Relaxed structures: Im-3m Li(110) on R-3m PtCoO2(0001)

5 cells of Li(110) on 6 of PtCoO2(0001), with [1-13] along [1-210]; the film is strained by −0.7% and −2.8% in the plane and +0.9% along its normal. The learned potential PET-MAD placed the film on the substrate, for up to three pairs of terminations. DFT then relaxed up to 6 Å on each side of the interface, with the rest of the substrate held and the rest of the film rigid, and the same atoms of each slab alone.

The interface (Co12Li25O24Pt12), relaxed in r2SCAN+rVV10:
73
Lattice="-5.6307 0 0 1.4077 -7.3145 0 0 0 34.56" pbc="T T F"
Pt -4.219 -7.29 6.738
Pt -1.404 -7.29 6.738
Pt -2.811 -4.852 6.738
Pt 0.004 -4.852 6.738
Pt -4.219 -2.414 6.738
Pt -1.404 -2.414 6.738
O -4.221 -7.312 8.845
O -1.406 -7.312 8.845
O -2.813 -4.873 8.845
O 0.002 -4.873 8.845
O -4.221 -2.435 8.845
O -1.406 -2.435 8.845
Co -2.814 -6.5 9.781
Co 0.001 -6.5 9.781
Co -4.222 -4.061 9.781
Co -1.406 -4.061 9.781
Co -2.814 -1.623 9.781
Co 0.001 -1.623 9.781
O -4.221 -5.687 10.742
O -1.406 -5.687 10.742
O -2.814 -3.249 10.742
O 0.002 -3.249 10.742
O -4.221 -0.811 10.742
O -1.406 -0.811 10.742
Pt -4.218 -5.691 12.732
Pt -1.41 -5.685 12.731
Pt -2.814 -3.248 12.734
Pt 0.002 -3.248 12.733
Pt -4.222 -0.811 12.733
Pt -1.406 -0.809 12.733
O -4.214 -5.694 14.735
O -1.417 -5.683 14.731
O -2.815 -3.248 14.74
O 0.001 -3.246 14.737
O -4.223 -0.813 14.739
O -1.407 -0.811 14.739
Co -4.222 -7.313 15.692
Co -1.409 -7.311 15.684
Co -2.815 -4.864 15.699
Co 0 -4.874 15.675
Co -4.214 -2.442 15.701
Co -1.414 -2.442 15.701
O -4.247 -4.073 16.714
O -1.382 -4.072 16.714
O -2.813 -1.599 16.717
O -2.816 -6.501 16.763
O -0.002 -6.499 16.758
O 0.003 -1.627 16.763
Li -4.21 -5.632 17.821
Li -1.443 -5.628 17.837
Li 0.003 -3.259 17.819
Li -4.18 -0.865 17.844
Li -1.423 -0.862 17.826
Li -2.817 -3.248 20.213
Li -3.378 -6.221 20.717
Li -0.267 -4.723 20.726
Li 0.258 -1.773 20.723
Li -2.261 -0.274 20.72
Li 0.714 -6.929 23.173
Li -1.819 -5.466 23.173
Li -4.353 -4.003 23.173
Li -1.256 -2.54 23.173
Li -3.79 -1.077 23.173
Li -3.362 -6.205 25.603
Li -0.266 -4.742 25.603
Li -2.799 -3.279 25.603
Li 0.298 -1.816 25.603
Li -2.236 -0.353 25.603
Li 0.717 -6.931 27.979
Li -1.817 -5.468 27.979
Li -4.351 -4.005 27.979
Li -1.254 -2.542 27.979
Li -3.788 -1.079 27.979

The strained slab of Im-3m Li(110) alone (Li25), relaxed in r2SCAN+rVV10:
25
Lattice="-5.6307 0 0 1.4077 -7.3145 0 0 0 23.04" pbc="T T F"
Li 0.723 -6.943 6.717
Li -1.811 -5.48 6.717
Li -4.344 -4.017 6.717
Li -1.248 -2.554 6.717
Li -3.781 -1.091 6.717
Li -3.357 -6.215 9.091
Li -0.26 -4.752 9.091
Li -2.794 -3.289 9.091
Li 0.303 -1.826 9.091
Li -2.231 -0.363 9.091
Li 0.722 -6.942 11.517
Li -1.812 -5.479 11.517
Li -4.346 -4.017 11.517
Li -1.249 -2.554 11.517
Li -3.783 -1.091 11.517
Li -3.355 -6.218 13.947
Li -0.258 -4.755 13.947
Li -2.792 -3.292 13.947
Li 0.305 -1.83 13.947
Li -2.229 -0.367 13.947
Li 0.724 -6.944 16.323
Li -1.81 -5.481 16.323
Li -4.344 -4.019 16.323
Li -1.247 -2.556 16.323
Li -3.781 -1.093 16.323

The interface (Co12Li25O24Pt12), relaxed in r2SCAN+rVV10:
73
Lattice="-5.6307 0 0 1.4077 -7.3145 0 0 0 35.84" pbc="T T F"
O -2.813 -6.502 7.101
O 0.002 -6.502 7.101
O -4.221 -4.064 7.101
O -1.405 -4.064 7.101
O -2.813 -1.626 7.101
O 0.002 -1.626 7.101
Co -4.221 -5.69 7.971
Co -1.406 -5.69 7.971
Co -2.814 -3.252 7.971
Co 0.002 -3.252 7.971
Co -4.221 -0.814 7.971
Co -1.406 -0.814 7.971
O -2.814 -4.878 8.967
O 0.002 -4.878 8.967
O -4.221 -2.44 8.967
O -1.406 -2.44 8.967
O -5.629 -0.002 8.967
O -2.814 -0.002 8.967
Pt -2.816 -4.878 10.938
Pt 0 -4.878 10.938
Pt -4.223 -2.439 10.938
Pt -1.408 -2.439 10.938
Pt -2.816 -0.001 10.938
Pt 0 -0.001 10.938
O -1.405 -7.307 12.934
O -2.82 -4.877 12.937
O 0.002 -4.87 12.938
O -4.226 -2.436 12.938
O -1.411 -2.436 12.935
O -5.629 -0.002 12.94
Co -2.81 -6.502 13.914
Co 0.003 -6.495 13.911
Co -4.223 -4.054 13.918
Co -1.41 -4.06 13.911
Co -2.817 -1.621 13.91
Co -0.007 -1.632 13.917
O -1.404 -5.684 14.848
O -4.224 -5.687 14.868
O 0.001 -3.253 14.868
O -2.814 -3.239 14.857
O -4.223 -0.81 14.864
O -1.414 -0.809 14.852
Pt -1.369 -5.715 17.048
Pt -4.003 -5.582 17.032
Pt -4.433 -0.932 17.042
Pt -1.467 -0.672 17.04
Pt -0.041 -3.355 17.136
Pt -2.744 -3.115 17.085
Li -2.093 -7.222 18.962
Li 0.403 -6.192 18.971
Li -1.926 -4.444 19.006
Li -4.203 -2.872 19.025
Li -1.137 -1.963 18.99
Li -5.319 -0.801 21.425
Li -3.367 -5.209 21.465
Li -0.251 -3.787 21.476
Li -0.837 -6.678 21.647
Li -2.763 -2.252 21.558
Li 0.733 -5.943 23.978
Li -1.801 -4.48 23.978
Li -4.334 -3.018 23.978
Li -1.237 -1.555 23.978
Li -3.771 -0.092 23.978
Li -0.81 -6.682 26.408
Li -3.344 -5.219 26.408
Li -0.247 -3.756 26.408
Li -2.78 -2.293 26.408
Li -5.314 -0.83 26.408
Li 0.735 -5.945 28.784
Li -1.798 -4.482 28.784
Li -4.332 -3.019 28.784
Li -1.235 -1.556 28.784
Li -3.769 -0.094 28.784
